Relaxed point defects in BaTiO3 (P4mm)

Each is one defect in a periodic cell, named by the atoms that it adds and removes. Nearby atoms may have rearranged, and its site needn't be the most stable one. Unless it was free, the lattice is the bulk crystal's, which may come from another functional.

P in place of one O atom (Ba12O35PTi12, charge -1), loosely relaxed in r2SCAN:
60
Lattice="-3.9724 -7.9447 -4.1127 3.9724 -7.9447 4.1127 -7.9447 3.9724 4.1127" pbc="T T T"
Ti -5.917 -5.967 -2.14
O -1.974 -11.921 -2.023
O -3.943 -9.931 -2.032
O -5.954 -7.929 -2.021
O -7.943 -5.956 -2.025
O -1.975 -7.983 -1.873
O -4.011 -5.951 -1.873
Ti -1.996 -5.963 -1.884
O -1.978 -3.936 -1.865
Ba -0.085 -11.847 -0.021
Ba -3.986 -7.958 0.002
Ba 0.018 -7.976 0.023
Ba -7.859 -4.048 -0.016
Ba -4.007 -3.937 0.035
Ba 0.014 -3.936 0.021
Ba -0.092 -0.08 -0.022
O -1.938 -13.899 0.106
O -1.967 -9.925 0.102
O -5.952 -5.954 0.102
O -9.917 -5.902 0.104
O -6.005 -1.981 0.123
O -2.004 -1.986 0.108
O -1.975 -5.962 0.153
Ti -6.003 -9.935 1.867
O -3.932 -9.936 1.971
Ti -2.047 -9.929 1.97
O -5.963 -7.922 1.978
Ti -5.967 -5.998 1.958
Ti -1.973 -5.956 2.033
Ti -9.955 -5.908 1.991
Ti -6.025 -1.983 2.006
Ti -2.046 -2 2.018
O -1.974 -11.907 2.108
O 0.021 -9.928 2.115
O -1.967 -7.951 2.123
O 1.993 -7.923 2.098
O -7.923 -5.958 2.103
O -3.962 -5.963 2.115
O 0.002 -5.96 2.105
O -5.954 -3.971 2.124
O -1.978 -3.985 2.105
O -3.964 -1.981 2.101
O -5.953 0.003 2.107
O -7.912 -1.983 2.236
O -1.978 -1.986 4.044
Ba 0.004 -7.96 4.108
Ba -3.902 -7.876 4.104
Ba -4.004 -3.998 4.069
Ba 0.027 -3.978 4.074
Ba -3.996 0.028 4.062
P -5.963 -9.936 4.155
O -5.958 -6.009 4.241
O -1.951 -5.963 4.175
O -5.969 -1.981 4.194
Ti -5.996 -6.02 6.126
Ti -1.972 -5.918 6.071
O -1.983 -3.999 6.065
Ti -5.943 -1.992 6.058
O -3.99 -1.988 6.052
O -3.945 -5.957 6.205

P in place of one O atom (Ba12O35PTi12, charge +1), relaxed in r2SCAN:
60
Lattice="-3.9724 -7.9447 -4.1127 3.9724 -7.9447 4.1127 -7.9447 3.9724 4.1127" pbc="T T T"
Ti -6.093 -5.998 -2.11
O -5.945 -7.96 -1.953
O -3.492 -6.558 -1.996
O -7.906 -5.941 -2.009
P -2.249 -7.763 -1.944
Ba -7.905 -3.979 -0.056
Ba 0.023 -7.905 0.03
Ba -3.934 -3.992 0.001
O -5.946 -5.949 0.095
O -5.901 -2.004 0.088
O -1.986 -1.969 0.127
O -1.929 -13.941 0.16
O -1.989 -10.031 0.17
O -5.955 -9.944 0.156
Ba -4.081 -8.005 0.213
O -1.924 -5.848 0.196
Ti -9.656 -1.666 1.786
Ti -9.954 -6.126 1.91
Ti -5.868 -2.012 1.928
Ti -5.986 -10.004 2.013
Ti -1.979 -9.929 1.975
Ti -5.939 -5.953 1.976
Ti -1.931 -5.904 1.98
Ti -1.942 -1.973 1.97
O -7.838 -1.837 2.045
O -1.825 -12.03 2.143
O 1.91 -11.796 2.145
O -3.933 -9.975 2.129
O -7.943 -9.937 2.115
O 0.024 -9.889 2.092
O -1.978 -7.956 2.101
O -6.023 -7.856 2.105
O 1.987 -7.94 2.088
O 0.024 -5.968 2.146
O -8.065 -5.856 2.093
O -4.013 -5.927 2.106
O 1.977 -4.04 2.126
O -5.982 -3.932 2.107
O -0.024 -2.07 2.098
O -3.959 -1.998 2.112
O -5.895 0.022 2.073
O -5.958 -11.893 2.159
O -1.983 -3.97 2.161
Ba -3.882 -7.864 4.002
O -5.869 -9.733 4.087
Ba -7.977 -7.927 4.064
Ba 0.002 -7.945 4.087
Ba -3.955 -3.967 4.077
Ba -0.012 -3.985 4.126
Ba -7.941 0.01 4.104
Ba -3.951 -0.039 4.1
O -5.963 1.873 4.141
O -5.98 -5.931 4.19
O -5.951 -1.978 4.232
O -1.965 -5.935 4.251
Ti -6.019 -5.901 6.03
Ti -2.06 -6.027 6.112
Ti -5.956 -2.011 6.064
O -3.968 -5.98 6.176
Ba -4.043 -4.01 8.089

P in place of one O atom (Ba12O35PTi12, charge +3), loosely relaxed in r2SCAN:
60
Lattice="-3.9724 -7.9447 -4.1127 3.9724 -7.9447 4.1127 -7.9447 3.9724 4.1127" pbc="T T T"
Ti -6.038 -6.077 -2.261
O -3.884 -9.843 -2.039
O -5.937 -7.939 -2.045
O -4.111 -5.903 -1.908
Ti -2.393 -5.543 -1.596
Ba -7.734 -4.114 -0.369
O -1.959 -13.93 0.036
O -5.953 -9.916 0.038
O -1.956 -9.847 0.004
Ba -4.029 -7.95 0.044
Ba 0.021 -3.966 0.023
Ba 0.045 -7.961 0.147
O -9.885 -5.949 0.091
Ba -4.105 -3.851 0.109
O -1.983 -1.993 0.114
O -5.953 -6.006 0.166
O -2.083 -5.845 0.184
O -6.016 -1.991 0.152
P -9.261 -3.271 1.677
Ti -5.988 -9.941 1.839
Ti -2.01 -9.958 1.86
Ti -9.881 -6.123 1.942
Ti -1.939 -2.026 1.944
O -1.929 -11.864 1.963
O -3.934 -9.945 2.046
Ti -6.027 -5.932 2.001
Ti -5.902 -1.98 1.996
O -3.961 1.908 2.009
O -7.879 -9.958 2.114
O 0.009 -9.905 2.107
O -9.898 -7.941 2.084
O -1.985 -7.903 2.087
O 2.002 -7.926 2.114
O -7.928 -6.019 2.137
O 0.05 -5.948 2.104
O -5.977 -4.006 2.125
O -1.962 -3.917 2.135
O -4.004 -1.977 2.096
O -6.056 -0.058 2.122
O -5.929 -8.039 2.163
O -3.955 -5.961 2.166
Ti -2.091 -6.004 2.158
O -8.086 -2.236 2.164
Ba -0.003 -3.987 4.046
Ba -7.929 -7.974 4.068
Ba -4.028 -8.023 4.117
Ba -0.049 -7.98 4.085
Ba -3.998 -3.966 4.094
Ba -3.968 -0.019 4.058
O -2.008 -5.988 4.172
O -5.971 -5.942 4.233
O -5.964 -1.995 4.22
O -5.885 -10.272 4.603
Ti -6.014 -5.906 6.07
Ti -2.074 -5.949 6.072
Ti -6.001 -2.039 6.081
O -5.893 -7.798 6.211
O -3.939 -5.93 6.207
O -1.946 -4.012 6.169
Ba -4.005 -4.013 8.145

P in place of one O atom (Ba12O35PTi12, atomic moments summing to 0.6 μB), loosely relaxed in r2SCAN:
60
Lattice="-3.9724 -7.9447 -4.1127 3.9724 -7.9447 4.1127 -7.9447 3.9724 4.1127" pbc="T T T"
Ti -5.969 -5.974 -2.156
O -1.958 -11.918 -2.015
O -3.939 -9.935 -2.032
O -5.939 -7.928 -2.019
O -7.911 -5.961 -2.028
O -1.96 -7.992 -1.855
O -3.932 -5.96 -1.947
O -1.971 -3.928 -1.852
Ti -2.006 -5.964 -1.782
Ba -0.093 -11.829 -0.015
Ba -3.992 -7.962 -0.001
Ba 0.027 -7.976 0.03
Ba -7.861 -4.06 -0.024
Ba -4.003 -3.947 0.032
Ba 0.018 -3.938 0.027
Ba -0.114 -0.099 -0.02
O -1.94 -13.896 0.102
O -1.987 -9.931 0.128
O -9.914 -5.898 0.094
O -5.934 -5.946 0.09
O -5.997 -1.981 0.109
O -2.002 -1.983 0.105
O -1.961 -5.965 0.162
Ti -6.009 -9.937 1.805
Ti 1.936 -9.989 2.004
O -3.965 -9.931 2.04
Ti -2.044 -9.931 1.985
O -5.957 -7.915 1.966
Ti -5.986 -6.006 1.951
Ti -9.97 -5.912 1.979
Ti -6.017 -1.988 1.975
Ti -2.044 -2.003 1.985
O -1.964 -11.915 2.112
O 0.011 -9.923 2.117
O -1.972 -7.945 2.125
O 2.002 -7.931 2.103
O -7.91 -5.957 2.093
O -3.944 -5.956 2.113
Ti -2.003 -5.954 2.086
O 0.022 -5.959 2.116
O -5.957 -3.954 2.112
O -1.975 -3.98 2.104
O -3.967 -1.979 2.088
O -5.952 0.004 2.099
O -7.942 -1.977 2.174
O -1.979 -1.984 4.039
Ba 0.001 -7.954 4.107
Ba -3.905 -7.857 4.11
Ba -4.02 -3.989 4.068
Ba 0.015 -3.974 4.074
Ba -4.011 0.017 4.052
P -5.948 -9.935 4.154
O -5.958 -6.011 4.24
O -1.955 -5.968 4.161
O -5.966 -1.98 4.212
Ti -2.006 -5.915 6.075
O -1.974 -4.011 6.057
Ti -5.979 -1.991 6.066
O -3.944 -1.991 6.118
O -3.929 -5.956 6.2

P in place of one O atom (Ba12O35PTi12, charge +2, atomic moments summing to 0.6 μB), loosely relaxed in r2SCAN:
60
Lattice="-3.9724 -7.9447 -4.1127 3.9724 -7.9447 4.1127 -7.9447 3.9724 4.1127" pbc="T T T"
O -3.453 -5.95 -2.719
Ti -6.146 -5.957 -2.196
O -2.004 -11.858 -2.03
O -3.952 -9.887 -2.025
O -5.896 -7.876 -2.017
O -7.948 -5.94 -2.033
O -1.892 -7.937 -1.854
O -1.905 -3.973 -1.863
Ti -1.697 -6.019 -1.651
Ba -0.184 -11.745 -0.106
Ba -3.982 -7.964 0.012
Ba -7.886 -4.011 0.007
Ba -3.98 -3.96 0.021
O -2.022 -13.884 0.077
Ba 0.073 -8.028 0.086
O -5.888 -5.956 0.062
O -9.938 -5.881 0.079
Ba 0.059 -3.93 0.076
O -5.976 -1.99 0.139
O -2.015 -2.006 0.132
O -2.047 -9.906 0.187
O -2.048 -5.958 0.178
Ti -6.052 -9.926 1.831
Ti -5.951 -5.982 1.935
Ti -9.958 -5.92 1.93
Ti 1.911 -10.046 1.982
Ti -2.06 -9.923 2.026
O -5.969 -7.959 2.037
Ti -5.895 -1.986 1.997
Ti -2.002 -2.001 1.995
O -1.93 -11.965 2.127
O -0.002 -9.967 2.129
O 1.963 -7.935 2.098
O -3.973 -5.977 2.136
Ti -1.984 -5.958 2.141
O -0.035 -5.952 2.104
O -7.918 -5.936 2.052
O -5.926 -3.975 2.11
O -1.987 -3.962 2.126
O -3.954 -1.962 2.108
O -5.941 0.027 2.106
O -4.027 -9.951 2.165
O -1.99 -7.958 2.155
O -7.832 -1.993 2.272
Ba 3.794 -8.092 4.013
Ba -0.017 -7.968 4.085
Ba -3.943 -7.911 4.123
Ba -4.034 -3.997 4.088
Ba -0.013 -3.946 4.076
O -1.995 -1.973 4.107
Ba -4.007 0.029 4.082
O -5.978 -6.033 4.249
O -1.991 -5.953 4.177
O -5.957 -1.977 4.227
P -6.229 -9.913 4.368
Ti -2.082 -5.933 6.089
O -2.011 -3.975 6.15
Ti -5.971 -2.019 6.068
O -4.008 -1.977 6.123
O -3.952 -5.972 6.188
